Relaxed crystal structures

BaCN2 (I4/mcm), relaxed in r2SCAN:
{"group": "I4/mcm", "cell": {"a": 6.031, "c": 7.185}, "sites": [["Ba", "4a", 0, 0, 0.25], ["C", "4d", 0, 0.5, 0], ["N", "8h", 0.1445, 0.6445, 0]]}

MgSnP2 (Pna21), relaxed in r2SCAN:
{"group": "Pna2_1", "cell": {"a": 7.115, "b": 8.334, "c": 6.759}, "sites": [["Mg", "4a", 0.0876, 0.6233, 0], ["Sn", "4a", 0.0782, 0.1261, 0.0017], ["P", "4a", 0.0756, 0.1244, 0.3755], ["P", "4a", 0.0878, 0.6263, 0.3782]]}

MgGeP2 (Pca21), relaxed in r2SCAN:
{"group": "Pca2_1", "cell": {"a": 6.709, "b": 8.138, "c": 12.937}, "sites": [["Mg", "4a", 0.8929, 0.3737, 0], ["Mg", "4a", 0.2318, 0.8733, 0.2489], ["Ge", "4a", 0.8851, 0.8751, -0.0005], ["Ge", "4a", 0.237, 0.3761, 0.2506], ["P", "4a", 0.8763, 0.8603, 0.1808], ["P", "4a", 0.9079, 0.3905, 0.1956], ["P", "4a", 0.2566, 0.3614, 0.4301], ["P", "4a", 0.2826, 0.8895, 0.4441]]}
